Relaxed structures from a DFT study of these cases:
- tetrakis(dimethylamido)hafnium adsorbed on a full inhibitor layer of dichlorodimethylsilane (bound by SiMe2Cl2 + H* → SiC2H6Cl* + HCl; 2.6 per nm²) on amorphous Si3N4 with 4.3 NH2 and 4.3 NH per nm²
- the reaction N-H* + Hf(NMe2)4 → N-Hf(NMe2)3* + HNMe2 (Hf(NMe2)4 = tetrakis(dimethylamido)hafnium) at a full inhibitor layer of dichlorodimethylsilane (bound by SiMe2Cl2 + H* → SiC2H6Cl* + HCl; 2.6 per nm²) on amorphous Si3N4 with 4.3 NH2 and 4.3 NH per nm²
- the reaction N-[C2H6ClSi]* + Hf(NMe2)4 → N-Hf(NMe2)3* + [C2H6ClSi]NMe2 (Hf(NMe2)4 = tetrakis(dimethylamido)hafnium) at a full inhibitor layer of dichlorodimethylsilane (bound by SiMe2Cl2 + H* → SiC2H6Cl* + HCl; 2.6 per nm²) on amorphous Si3N4 with 4.3 NH2 and 4.3 NH per nm²
- tetrakis(dimethylamido)hafnium adsorbed on a full inhibitor layer of dichlorodimethylsilane (bound by SiMe2Cl2 + H* → SiC2H6Cl* + HCl; 2.6 per nm²), less one molecule per cell, on amorphous Si3N4 with 4.3 NH2 and 4.3 NH per nm²
- the reaction N-H* + Hf(NMe2)4 → N-Hf(NMe2)3* + HNMe2 (Hf(NMe2)4 = tetrakis(dimethylamido)hafnium) at a full inhibitor layer of dichlorodimethylsilane (bound by SiMe2Cl2 + H* → SiC2H6Cl* + HCl; 2.6 per nm²), less one molecule per cell, on amorphous Si3N4 with 4.3 NH2 and 4.3 NH per nm²
- the reaction N-[C2H6ClSi]* + Hf(NMe2)4 → N-Hf(NMe2)3* + [C2H6ClSi]NMe2 (Hf(NMe2)4 = tetrakis(dimethylamido)hafnium) at a full inhibitor layer of dichlorodimethylsilane (bound by SiMe2Cl2 + H* → SiC2H6Cl* + HCl; 2.6 per nm²), less one molecule per cell, on amorphous Si3N4 with 4.3 NH2 and 4.3 NH per nm²

They can include metastable forms and reference structures, such as a clean host or a free molecule. Learned potentials proposed many of the starting structures, and made any amorphous part.

A slab (C12Cl3H60HfN49Si34), relaxed in r2SCAN+rVV10 with the first 39 atoms held:
159
Lattice="10.7284 0 0 0.5929 10.8538 0 0 0 30" pbc="T T F"
H 2.188 4.547 6
H 5.754 2.33 6.18
H 10.494 4.261 6.169
H 3.997 7.335 6.398
H 6.981 8.052 6.417
H 3.483 2.948 6.589
H 6.258 10.457 6.727
H 5.228 4.859 6.786
Si 1.007 4.577 6.898
H 1.956 8.568 7.009
H 10.335 1.802 7.178
N 3.734 6.919 7.282
Si 5.192 1.868 7.478
N 3.711 2.662 7.536
N 8.811 6.255 7.483
H 2.967 10.382 7.474
N 5.474 0.144 7.553
H 8.732 0.884 7.606
H 11.187 8.916 7.608
N 0.959 6.191 7.706
Si 7.428 7.49 7.714
N 8.138 0.096 7.828
Si 4.791 5.75 7.882
Si 2.231 7.385 7.867
N 10.335 8.554 8.019
N 1.193 3.546 8.275
Si 10.277 6.88 8.401
N 3.258 10.443 8.433
Si 10.619 2.415 8.501
N 6.178 6.616 8.522
Si 6.697 0.455 8.707
N 6.376 2.136 8.839
Si 2.889 3.427 8.774
Si 9.291 9.658 8.783
Si 8.696 4.95 8.914
N 7.897 8.588 8.904
N 9.094 3.269 8.985
N 3.942 4.813 9.137
N 2.371 7.853 9.543
Si 2.254 0.8 9.619
N 0.537 1.156 9.577
Si 3.473 9.261 9.635
Si 7.501 3.031 9.841
N 9.784 5.974 9.787
N 7.272 4.744 9.889
N 3.063 2.274 10.017
N 4.97 8.623 9.982
Si 6.621 8.921 10.015
Si 6.418 6.2 10.219
N 7.097 10.527 10.336
N 9.656 10.539 10.297
Si 3.931 5.07 10.828
N 3.4 10.56 10.81
Si 10.53 0.286 10.917
Si 1.991 7.047 11.092
N 6.975 7.622 11.133
N 5.007 6.269 11.242
N 2.312 5.323 11.276
Si 10.028 5.736 11.443
N 7.789 2.476 11.466
Si 8.436 10.296 11.465
N 4.642 3.77 11.635
Si 4.739 7.942 11.616
N 0.975 9.672 11.563
Si 3.632 2.436 11.654
N 0.405 7.024 11.738
N 10.531 4.109 11.791
N 3.045 8.006 12.118
N 4.729 1.24 12.224
N 10.474 1.345 12.327
Si 9.448 2.782 12.298
Si 10.656 8.551 12.343
N 8.994 8.827 12.29
Si 4.334 10.699 12.269
Si 1.445 4.252 12.399
Si 6.456 1.726 12.496
H 5.039 4.018 12.534
N 8.696 6.011 12.499
Si 7.924 7.511 12.551
N 2.22 2.697 12.654
N 5.178 9.263 12.657
N 7.281 0.259 12.837
Si 2.136 9.368 12.815
H 6.098 9.413 13.036
H 8.615 5.347 13.266
N 2.91 10.822 13.336
Si 1.256 1.415 13.387
H 7.834 0.166 13.681
N 0.862 8.728 13.831
N 6.3 2.696 13.902
N 9.083 3.304 13.904
H 6.972 3.453 13.997
N 1.374 4.964 13.971
H 4.556 5.604 14.011
H 1.349 5.978 13.994
N 7.158 7.772 14.08
H 9.908 3.73 14.322
H 3.937 7.223 14.324
H 7.538 8.633 14.468
H 8.686 2.663 14.58
H 2.065 4.629 14.629
C 4.528 6.409 14.748
H 6.654 10.547 14.723
N 0.817 1.716 15.029
H 4.928 10.848 14.974
H 10.585 1.361 15.1
H 3.419 2.856 15.244
C 5.34 0.236 15.326
Si 6.203 6.988 15.279
H 9.039 7.373 15.286
Si 5.69 2.05 15.373
H 10.429 6.331 15.392
Si 11.055 8.709 15.427
H 4.005 6.033 15.632
Cl 9.659 10.297 15.724
C 9.996 7.249 15.784
Cl 7.207 5.275 15.908
C 4.21 2.941 16
H 4.393 3.994 16.201
H 2.226 9.933 16.307
H 6.043 10.742 16.35
H 10.923 4.763 16.511
H 2.478 8.194 16.466
H 1.597 5.828 16.607
C 1.741 8.994 16.58
H 5.266 8.78 16.679
Cl 7.2 2.171 16.804
H 9.795 7.13 16.849
C 6.059 8.042 16.796
H 3.879 2.474 16.931
H 6.988 8.564 17.036
H 4.074 10.73 16.978
Hf 1.142 2.16 17.116
C 0.989 5.109 17.18
H 5.801 7.4 17.641
H 1.448 9.043 17.63
N 1.765 4.004 17.668
C 3.389 0.067 18.044
H 0.511 5.671 17.998
H 3.466 5.16 18.144
N 10.157 2.058 18.201
N 2.334 1.012 18.297
H 10.896 10.809 18.275
H 4.363 0.433 18.409
H 8.677 0.58 18.539
H 9.736 4.102 18.502
H 3.79 9.957 18.539
C 2.776 4.433 18.602
C 9.74 0.772 18.731
H 8.453 3.007 19.006
C 9.541 3.131 18.955
H 3.368 3.589 18.954
H 2.328 4.928 19.477
C 2.143 1.181 19.731
H 9.902 0.726 19.819
H 1.386 1.938 19.945
H 9.913 3.154 19.993
H 1.83 0.241 20.207
H 3.079 1.497 20.215

A slab (C12Cl2H62HfN50Si33), relaxed in r2SCAN+rVV10 with the first 39 atoms held:
160
Lattice="10.7284 0 0 0.5929 10.8538 0 0 0 30" pbc="T T F"
H 2.188 4.547 6
H 5.754 2.33 6.18
H 10.494 4.261 6.169
H 3.997 7.335 6.398
H 6.981 8.052 6.417
H 3.483 2.948 6.589
H 6.258 10.457 6.727
H 5.228 4.859 6.786
Si 1.007 4.577 6.898
H 1.956 8.568 7.009
H 10.335 1.802 7.178
N 3.734 6.919 7.282
Si 5.192 1.868 7.478
N 3.711 2.662 7.536
N 8.811 6.255 7.483
H 2.967 10.382 7.474
N 5.474 0.144 7.553
H 8.732 0.884 7.606
H 11.187 8.916 7.608
N 0.959 6.191 7.706
Si 7.428 7.49 7.714
N 8.138 0.096 7.828
Si 4.791 5.75 7.882
Si 2.231 7.385 7.867
N 10.335 8.554 8.019
N 1.193 3.546 8.275
Si 10.277 6.88 8.401
N 3.258 10.443 8.433
Si 10.619 2.415 8.501
N 6.178 6.616 8.522
Si 6.697 0.455 8.707
N 6.376 2.136 8.839
Si 2.889 3.427 8.774
Si 9.291 9.658 8.783
Si 8.696 4.95 8.914
N 7.897 8.588 8.904
N 9.094 3.269 8.985
N 3.942 4.813 9.137
N 2.371 7.853 9.543
Si 2.26 0.795 9.614
N 0.54 1.143 9.561
Si 3.482 9.259 9.636
Si 7.494 3.032 9.842
N 9.792 5.97 9.788
N 7.274 4.747 9.894
N 3.078 2.259 9.993
N 4.981 8.628 9.998
Si 6.632 8.924 10.029
Si 6.419 6.204 10.225
N 7.098 10.533 10.346
N 9.644 10.53 10.301
Si 3.925 5.085 10.824
N 3.414 10.56 10.811
Si 10.523 0.27 10.887
Si 1.988 7.061 11.095
N 5.008 6.276 11.244
N 6.982 7.625 11.154
N 2.305 5.34 11.272
Si 10.036 5.736 11.446
N 7.778 2.463 11.462
Si 8.428 10.319 11.493
Si 3.646 2.441 11.62
N 4.639 3.777 11.596
Si 4.749 7.947 11.632
N 0.973 9.671 11.569
N 0.401 7.04 11.743
N 10.527 4.105 11.808
N 3.052 8.012 12.121
N 4.726 1.255 12.238
N 10.456 1.342 12.272
Si 9.424 2.779 12.271
N 8.997 8.848 12.314
Si 4.347 10.705 12.278
Si 1.459 4.264 12.393
Si 10.656 8.561 12.367
Si 6.438 1.751 12.533
H 5.095 3.996 12.475
N 8.709 6.011 12.5
N 2.211 2.694 12.571
Si 7.945 7.514 12.569
N 5.188 9.268 12.687
Si 2.145 9.371 12.808
N 7.266 0.285 12.873
H 6.101 9.411 13.095
Si 1.246 1.412 13.234
H 8.619 5.338 13.258
N 2.904 10.836 13.317
H 7.706 0.098 13.763
N 6.22 2.814 13.843
N 9.011 3.237 13.889
N 1.555 5.008 13.937
N 0.878 8.743 13.853
H 4.737 5.562 14.044
H 1.284 5.98 14.007
H 6.882 3.51 14.149
N 7.261 7.756 14.136
H 4.039 7.155 14.317
H 8.503 2.562 14.448
H 9.851 3.476 14.407
H 5.425 2.709 14.451
H 7.757 8.544 14.55
H 1.226 4.474 14.73
N 0.765 1.869 14.818
C 4.654 6.374 14.769
H 3.304 3.075 15.037
H 10.675 1.394 15.177
Si 6.281 7.024 15.342
H 1.49 1.858 15.534
H 9.825 6.743 15.484
Si 0.517 8.776 15.499
H 3.874 0.631 15.581
H 4.113 5.977 15.631
Cl 9.625 10.148 15.805
C 3.528 3.276 16.096
H 2.263 10.39 16.146
H 4.572 3.625 16.163
Cl 7.262 5.345 16.159
C 10.57 7.179 16.155
H 0.651 6.453 16.276
H 2.892 4.125 16.381
H 2.78 8.726 16.425
H 5.561 9.126 16.356
C 1.932 9.415 16.509
C 4.104 0.996 16.596
H 5.177 1.245 16.62
C 6.105 8.25 16.72
H 9.657 2.426 16.904
N 3.284 2.134 16.957
H 10.098 7.317 17.13
H 7.077 8.583 17.09
H 3.933 0.173 17.292
H 10.705 1.167 17.575
H 5.549 7.823 17.558
H 1.668 9.5 17.565
H 9.871 4.739 17.739
C 10.16 2.086 17.823
H 4.612 4.812 18.128
N 0.32 3.095 18.359
H 9.37 1.81 18.539
C 10.342 4.326 18.643
Hf 2.271 2.595 18.675
H 0.299 5.078 19.04
C 4.243 5.081 19.119
H 3.907 6.13 19.083
H 9.538 4.172 19.381
N 3.177 4.199 19.536
H 5.099 5.041 19.811
N 2.329 0.956 19.875
H 0.321 0.376 20.024
H 4.409 1.283 19.959
H 2.074 9.893 20.144
H 4.528 10.437 20.056
C 1.303 0.093 20.409
C 3.649 0.601 20.36
C 2.71 4.509 20.874
H 2.3 5.528 20.936
H 1.914 3.82 21.18
H 1.259 0.143 21.508
H 3.712 0.65 21.458
H 3.516 4.431 21.62

A slab (C12Cl2H62HfN50Si33), relaxed in r2SCAN+rVV10 with the first 39 atoms held:
160
Lattice="10.7284 0 0 0.5929 10.8538 0 0 0 30" pbc="T T F"
H 2.188 4.547 6
H 5.754 2.33 6.18
H 10.494 4.261 6.169
H 3.997 7.335 6.398
H 6.981 8.052 6.418
H 3.483 2.948 6.589
H 6.258 10.457 6.727
H 5.228 4.859 6.786
Si 1.007 4.577 6.898
H 1.956 8.568 7.009
H 10.335 1.802 7.178
N 3.734 6.919 7.282
Si 5.192 1.868 7.478
N 3.711 2.662 7.536
N 8.811 6.255 7.483
H 2.967 10.382 7.474
N 5.474 0.144 7.553
H 8.732 0.884 7.606
H 11.187 8.916 7.608
N 0.959 6.191 7.706
Si 7.428 7.49 7.714
N 8.138 0.096 7.828
Si 4.791 5.75 7.882
Si 2.231 7.385 7.867
N 10.335 8.554 8.019
N 1.193 3.546 8.275
Si 10.277 6.88 8.401
N 3.258 10.443 8.433
Si 10.619 2.415 8.501
N 6.178 6.616 8.522
Si 6.697 0.455 8.707
N 6.376 2.136 8.839
Si 2.889 3.427 8.774
Si 9.291 9.658 8.783
Si 8.696 4.95 8.914
N 7.897 8.588 8.904
N 9.094 3.269 8.985
N 3.942 4.813 9.137
N 2.371 7.853 9.543
Si 2.261 0.795 9.614
N 0.54 1.144 9.561
Si 3.483 9.259 9.635
Si 7.494 3.032 9.844
N 9.792 5.969 9.788
N 7.274 4.747 9.892
N 3.076 2.26 9.995
N 4.981 8.627 9.997
Si 6.632 8.924 10.029
Si 6.419 6.204 10.224
N 7.097 10.533 10.347
N 9.641 10.535 10.3
Si 3.925 5.085 10.824
N 3.416 10.56 10.81
Si 10.523 0.27 10.885
Si 1.988 7.06 11.093
N 5.009 6.276 11.243
N 6.982 7.625 11.154
N 2.304 5.339 11.271
Si 10.037 5.736 11.446
N 7.777 2.465 11.465
Si 8.427 10.322 11.493
Si 3.645 2.441 11.621
N 4.639 3.777 11.596
Si 4.75 7.946 11.631
N 0.974 9.67 11.56
N 0.401 7.04 11.741
N 10.527 4.106 11.812
N 3.052 8.011 12.12
N 4.727 1.255 12.241
N 10.457 1.342 12.272
Si 9.426 2.779 12.273
N 8.995 8.85 12.312
Si 4.348 10.705 12.277
Si 1.461 4.265 12.395
Si 10.655 8.562 12.361
Si 6.436 1.753 12.54
H 5.097 3.994 12.475
N 8.708 6.011 12.499
N 2.213 2.695 12.575
Si 7.946 7.515 12.567
N 5.188 9.268 12.688
Si 2.144 9.371 12.801
N 7.265 0.286 12.877
H 6.102 9.413 13.092
Si 1.247 1.412 13.234
H 8.623 5.343 13.262
N 2.904 10.835 13.314
H 7.718 0.106 13.763
N 6.216 2.821 13.848
N 0.875 8.743 13.843
N 9.015 3.23 13.894
N 1.562 5.007 13.939
H 4.816 5.5 14.025
H 1.28 5.975 14.018
N 7.263 7.754 14.136
H 6.892 3.501 14.16
H 4.051 7.062 14.292
H 9.856 3.471 14.41
H 8.517 2.547 14.452
H 5.427 2.715 14.466
H 7.74 8.556 14.545
H 1.259 4.464 14.736
N 0.77 1.862 14.823
C 4.69 6.305 14.751
H 10.68 1.376 15.172
H 3.273 3.169 15.23
Si 6.29 7.007 15.339
H 1.498 1.821 15.535
H 9.817 6.789 15.492
Si 0.551 8.789 15.496
H 3.875 0.719 15.57
H 4.153 5.882 15.604
Cl 9.71 10.214 15.849
H 2.443 10.273 15.947
Cl 7.312 5.366 16.182
C 10.569 7.211 16.164
C 3.452 3.289 16.311
H 0.638 6.471 16.284
H 5.506 9.104 16.311
H 4.495 3.626 16.435
H 2.8 8.615 16.432
C 2.026 9.39 16.434
C 4.06 0.997 16.622
H 2.8 4.102 16.648
H 5.124 1.274 16.707
C 6.069 8.25 16.698
H 9.984 3.643 17.027
N 3.193 2.074 17.059
H 10.1 7.359 17.138
H 7.031 8.613 17.067
H 3.897 0.1 17.225
H 10.436 1.964 17.369
H 5.518 7.826 17.539
H 1.792 9.643 17.469
C 10.187 2.925 17.836
H 9.246 2.777 18.388
N 0.531 3.37 18.706
H 10.687 5.404 18.701
Hf 2.145 2.145 18.825
H 4.84 3.779 18.826
C 10.919 4.589 19.403
H 3.136 9.292 19.372
H 0.643 9.716 19.37
N 1.579 0.319 19.541
H 10.22 0.529 19.578
H 4.209 10.659 19.706
C 4.666 3.677 19.899
C 3.217 10.243 19.919
C 0.858 10.672 19.875
H 10.03 4.454 20.039
H 1.018 4.91 20.037
N 3.433 2.967 20.158
H 5.536 3.157 20.33
H 4.649 4.685 20.338
H 3.185 10.008 20.994
H 0.755 10.49 20.955
C 3.178 2.823 21.577
H 2.254 2.264 21.751
H 3.992 2.283 22.085
H 3.075 3.8 22.073

A slab (C12Cl2H62HfN50Si33), relaxed in r2SCAN+rVV10 with the first 39 atoms held:
160
Lattice="10.7284 0 0 0.5929 10.8538 0 0 0 30" pbc="T T F"
H 2.188 4.547 6
H 5.754 2.33 6.18
H 10.494 4.261 6.169
H 3.997 7.335 6.398
H 6.981 8.052 6.418
H 3.483 2.948 6.589
H 6.258 10.457 6.727
H 5.228 4.859 6.786
Si 1.007 4.577 6.898
H 1.956 8.568 7.009
H 10.335 1.802 7.178
N 3.734 6.919 7.282
Si 5.192 1.868 7.478
N 3.711 2.662 7.536
N 8.811 6.255 7.483
H 2.967 10.382 7.474
N 5.474 0.144 7.553
H 8.732 0.884 7.606
H 11.187 8.916 7.608
N 0.959 6.191 7.706
Si 7.428 7.49 7.714
N 8.138 0.096 7.828
Si 4.791 5.75 7.882
Si 2.231 7.385 7.867
N 10.335 8.554 8.019
N 1.193 3.546 8.275
Si 10.277 6.88 8.401
N 3.258 10.443 8.433
Si 10.619 2.415 8.501
N 6.178 6.616 8.522
Si 6.697 0.455 8.707
N 6.376 2.136 8.839
Si 2.889 3.427 8.774
Si 9.291 9.658 8.783
Si 8.696 4.95 8.914
N 7.897 8.588 8.904
N 9.094 3.269 8.985
N 3.942 4.813 9.137
N 2.371 7.853 9.543
Si 2.26 0.795 9.615
N 0.541 1.145 9.563
Si 3.482 9.26 9.636
Si 7.494 3.032 9.842
N 9.791 5.97 9.788
N 7.274 4.746 9.894
N 3.077 2.26 9.994
N 4.98 8.628 9.997
Si 6.632 8.924 10.029
Si 6.419 6.203 10.224
N 7.098 10.533 10.346
N 9.644 10.532 10.3
Si 3.925 5.084 10.823
N 3.415 10.561 10.811
Si 10.523 0.27 10.888
Si 1.988 7.059 11.093
N 5.008 6.276 11.243
N 6.982 7.624 11.153
N 2.304 5.338 11.268
Si 10.036 5.735 11.444
N 7.779 2.462 11.461
Si 8.429 10.32 11.492
Si 3.645 2.44 11.621
N 4.637 3.776 11.597
Si 4.748 7.946 11.63
N 0.975 9.671 11.566
N 0.401 7.037 11.741
N 10.526 4.103 11.801
N 3.051 8.009 12.12
N 4.726 1.254 12.24
N 10.456 1.34 12.275
Si 9.425 2.777 12.269
N 8.997 8.848 12.311
Si 4.347 10.704 12.28
Si 1.458 4.259 12.385
Si 10.656 8.56 12.361
Si 6.438 1.75 12.535
H 5.099 3.995 12.474
N 8.71 6.012 12.501
N 2.21 2.69 12.572
Si 7.945 7.514 12.566
N 5.188 9.267 12.686
Si 2.145 9.369 12.806
N 7.268 0.285 12.874
H 6.098 9.405 13.099
Si 1.245 1.409 13.242
H 8.617 5.335 13.256
N 2.905 10.832 13.32
H 7.707 0.098 13.765
N 6.225 2.816 13.843
N 0.875 8.74 13.848
N 9.017 3.243 13.886
N 1.55 5.005 13.929
H 4.74 5.575 14.048
H 1.252 5.969 14.002
H 6.889 3.513 14.142
N 7.262 7.764 14.134
H 4.029 7.165 14.304
H 8.513 2.569 14.45
H 9.861 3.479 14.4
H 5.429 2.722 14.452
H 7.762 8.552 14.544
H 1.237 4.458 14.719
N 0.771 1.861 14.829
C 4.647 6.392 14.766
H 3.366 3.061 15.02
H 10.682 1.39 15.198
Si 6.269 7.053 15.34
H 9.8 6.716 15.421
H 1.497 1.858 15.546
Si 0.51 8.742 15.491
H 4.106 5.997 15.629
H 3.813 0.648 15.684
Cl 9.66 10.151 15.845
C 3.547 3.305 16.079
C 10.539 7.137 16.107
H 4.605 3.599 16.187
Cl 7.243 5.385 16.186
H 0.623 6.411 16.214
H 2.948 4.195 16.294
H 2.807 8.677 16.343
H 5.539 9.176 16.309
H 2.216 10.341 16.271
C 1.936 9.316 16.523
C 4 1.042 16.698
C 6.085 8.309 16.694
H 5.08 1.259 16.77
H 9.608 2.87 16.817
H 0.245 3.992 16.858
N 3.201 2.218 16.974
H 10.063 7.252 17.084
H 7.056 8.653 17.057
H 3.777 0.242 17.408
C 10.236 3.479 17.485
H 5.527 7.902 17.541
H 1.688 9.261 17.585
H 9.586 4.251 17.925
H 4.426 5.562 18.288
H 2.149 6.526 18.448
N 0.158 2.681 18.503
H 9.353 1.23 18.669
Hf 2.186 2.694 18.709
H 4.718 3.949 18.946
H 1.713 0.03 19.02
N 2.722 4.603 19.115
C 4.146 4.872 19.101
H 0.869 5.569 19.224
C 9.925 1.938 19.289
C 1.935 5.805 19.256
H 9.199 2.61 19.772
H 3.754 10.234 19.799
C 2.321 0.078 19.935
H 4.489 5.318 20.047
H 10.425 1.37 20.078
N 2.763 1.435 20.178
H 2.142 6.318 20.207
H 2.286 10.548 20.754
H 4.452 0.938 21.347
C 3.552 1.571 21.378
H 3.87 2.608 21.504
H 2.982 1.282 22.274

A slab (C4Cl2H38N46Si33), relaxed in r2SCAN+rVV10 with the first 39 atoms held:
123
Lattice="10.7284 0 0 0.5929 10.8538 0 0 0 25" pbc="T T F"
H 2.188 4.547 6
H 5.754 2.33 6.18
H 10.494 4.261 6.169
H 3.997 7.335 6.398
H 6.981 8.052 6.418
H 3.483 2.948 6.589
H 6.258 10.457 6.727
H 5.228 4.859 6.786
Si 1.007 4.577 6.898
H 1.956 8.568 7.009
H 10.335 1.802 7.179
N 3.734 6.919 7.282
Si 5.192 1.868 7.478
N 3.711 2.662 7.536
N 8.811 6.255 7.483
H 2.967 10.382 7.474
N 5.474 0.144 7.553
H 8.732 0.884 7.606
H 11.187 8.916 7.608
N 0.959 6.191 7.706
Si 7.428 7.49 7.714
N 8.138 0.096 7.828
Si 4.791 5.75 7.882
Si 2.231 7.385 7.867
N 10.335 8.554 8.019
N 1.193 3.546 8.275
Si 10.277 6.88 8.401
N 3.258 10.443 8.433
Si 10.619 2.415 8.501
N 6.178 6.616 8.522
Si 6.697 0.455 8.707
N 6.376 2.136 8.839
Si 2.889 3.427 8.774
Si 9.291 9.658 8.783
Si 8.696 4.95 8.914
N 7.897 8.588 8.904
N 9.094 3.269 8.985
N 3.942 4.813 9.137
N 2.371 7.853 9.543
Si 2.26 0.794 9.614
N 0.539 1.143 9.561
Si 3.481 9.26 9.637
Si 7.493 3.032 9.844
N 9.792 5.969 9.788
N 7.274 4.747 9.892
N 3.078 2.258 9.991
N 4.98 8.63 9.997
Si 6.631 8.926 10.028
Si 6.419 6.204 10.224
N 7.097 10.534 10.346
N 9.644 10.532 10.3
Si 3.926 5.084 10.824
N 3.411 10.561 10.812
Si 10.523 0.269 10.887
Si 1.99 7.06 11.095
N 5.008 6.275 11.241
N 6.976 7.629 11.157
N 2.305 5.339 11.272
Si 10.038 5.737 11.447
N 7.777 2.466 11.465
Si 8.428 10.32 11.492
Si 3.646 2.439 11.617
N 4.642 3.774 11.591
Si 4.756 7.947 11.632
N 0.975 9.671 11.567
N 0.402 7.039 11.743
N 10.53 4.108 11.817
N 3.055 8.011 12.122
N 4.727 1.253 12.234
N 10.456 1.341 12.276
Si 9.425 2.781 12.276
N 8.998 8.849 12.312
Si 4.346 10.704 12.28
Si 1.466 4.264 12.397
Si 10.657 8.56 12.366
Si 6.435 1.752 12.537
H 5.093 3.99 12.473
N 8.705 6.011 12.496
N 2.214 2.691 12.569
Si 7.945 7.516 12.57
N 5.189 9.269 12.689
Si 2.146 9.369 12.807
N 7.266 0.286 12.874
H 6.105 9.422 13.084
Si 1.247 1.412 13.23
H 8.62 5.344 13.26
N 2.903 10.836 13.321
H 7.713 0.101 13.762
N 0.881 8.74 13.849
N 6.208 2.813 13.851
N 9.009 3.234 13.892
N 1.583 4.997 13.944
H 4.904 5.51 13.928
H 1.324 5.97 14.033
N 7.259 7.755 14.135
H 6.878 3.497 14.167
H 4.033 6.984 14.324
H 9.839 3.501 14.409
H 8.517 2.553 14.458
H 5.406 2.713 14.451
H 7.728 8.561 14.545
H 1.288 4.456 14.744
C 4.726 6.239 14.72
N 0.781 1.886 14.823
H 10.725 1.384 15.223
Si 6.293 6.992 15.336
H 9.793 6.777 15.437
H 1.544 1.876 15.489
H 4.228 5.71 15.536
Si 0.526 8.774 15.497
Cl 9.695 10.207 15.818
C 10.529 7.191 16.131
H 2.367 10.287 16.121
Cl 7.341 5.374 16.178
H 0.594 6.449 16.26
H 5.456 9.077 16.304
H 2.775 8.598 16.428
C 1.976 9.342 16.501
C 6.032 8.23 16.69
H 10.036 7.325 17.096
H 6.982 8.61 17.072
H 5.482 7.794 17.526
H 1.714 9.458 17.554

A slab (C4Cl2H38N46Si33), relaxed in r2SCAN+rVV10 with the first 39 atoms held:
123
Lattice="10.7284 0 0 0.5929 10.8538 0 0 0 25" pbc="T T F"
H 2.188 4.547 6
H 5.754 2.33 6.18
H 10.494 4.261 6.169
H 3.997 7.335 6.398
H 6.981 8.052 6.418
H 3.483 2.948 6.589
H 6.258 10.457 6.727
H 5.228 4.859 6.786
Si 1.007 4.577 6.898
H 1.956 8.568 7.009
H 10.335 1.802 7.179
N 3.734 6.919 7.282
Si 5.192 1.868 7.478
N 3.711 2.662 7.536
N 8.811 6.255 7.483
H 2.967 10.382 7.474
N 5.474 0.144 7.553
H 8.732 0.884 7.606
H 11.187 8.916 7.608
N 0.959 6.191 7.706
Si 7.428 7.49 7.714
N 8.138 0.096 7.828
Si 4.791 5.75 7.882
Si 2.231 7.385 7.867
N 10.335 8.554 8.019
N 1.193 3.546 8.275
Si 10.277 6.88 8.401
N 3.258 10.443 8.433
Si 10.619 2.415 8.501
N 6.178 6.616 8.522
Si 6.697 0.455 8.707
N 6.376 2.136 8.839
Si 2.889 3.427 8.774
Si 9.291 9.658 8.783
Si 8.696 4.95 8.914
N 7.897 8.588 8.904
N 9.094 3.269 8.985
N 3.942 4.813 9.137
N 2.371 7.853 9.543
Si 2.259 0.795 9.614
N 0.54 1.144 9.56
Si 3.481 9.261 9.636
Si 7.496 3.03 9.848
N 9.789 5.973 9.787
N 7.277 4.747 9.897
N 3.075 2.26 9.995
N 4.979 8.629 9.995
Si 6.63 8.927 10.025
Si 6.419 6.204 10.223
N 7.099 10.534 10.345
N 9.645 10.534 10.301
Si 3.931 5.08 10.824
N 3.414 10.562 10.81
Si 10.529 0.269 10.891
Si 1.991 7.058 11.099
N 5.009 6.276 11.244
N 6.974 7.63 11.154
N 2.313 5.334 11.284
Si 10.029 5.743 11.441
N 7.785 2.458 11.468
Si 8.43 10.32 11.491
Si 3.653 2.442 11.619
N 4.655 3.771 11.585
Si 4.755 7.949 11.631
N 0.972 9.661 11.56
N 0.402 7.032 11.75
N 10.518 4.115 11.807
N 3.055 8.007 12.125
N 4.726 1.252 12.241
N 10.477 1.341 12.278
Si 9.437 2.767 12.282
N 8.994 8.845 12.31
Si 4.338 10.705 12.285
Si 1.439 4.251 12.38
Si 10.654 8.558 12.368
Si 6.439 1.745 12.541
H 5.131 3.975 12.459
N 8.703 6.016 12.498
N 2.227 2.711 12.581
Si 7.938 7.518 12.568
N 5.185 9.27 12.69
Si 2.139 9.366 12.805
N 7.265 0.277 12.877
H 6.108 9.437 13.062
H 8.581 5.332 13.24
Si 1.274 1.422 13.273
N 2.893 10.827 13.316
H 7.722 0.097 13.761
N 6.221 2.829 13.837
N 0.872 8.745 13.85
N 9.043 3.244 13.899
N 1.345 4.886 13.996
H 4.893 5.45 13.963
H 0.959 5.823 14.053
N 7.239 7.746 14.128
H 6.958 3.429 14.179
H 9.834 3.699 14.343
H 4.005 6.939 14.312
H 8.7 2.53 14.53
H 5.482 2.668 14.505
H 2.238 4.897 14.477
H 7.672 8.574 14.533
C 4.702 6.206 14.727
N 0.943 1.849 14.891
H 0.959 2.839 15.097
Si 6.273 6.984 15.326
H 0.199 1.383 15.39
H 9.716 6.883 15.501
Si 0.522 8.82 15.5
H 4.234 5.709 15.582
Cl 9.698 10.268 15.793
H 2.346 10.365 16.112
Cl 7.325 5.377 16.175
C 10.5 7.261 16.162
H 0.531 6.479 16.256
H 5.414 9.071 16.271
H 2.783 8.677 16.406
C 1.973 9.409 16.485
C 5.989 8.229 16.667
H 10.054 7.416 17.146
H 6.936 8.615 17.053
H 5.436 7.798 17.503
H 1.717 9.515 17.541
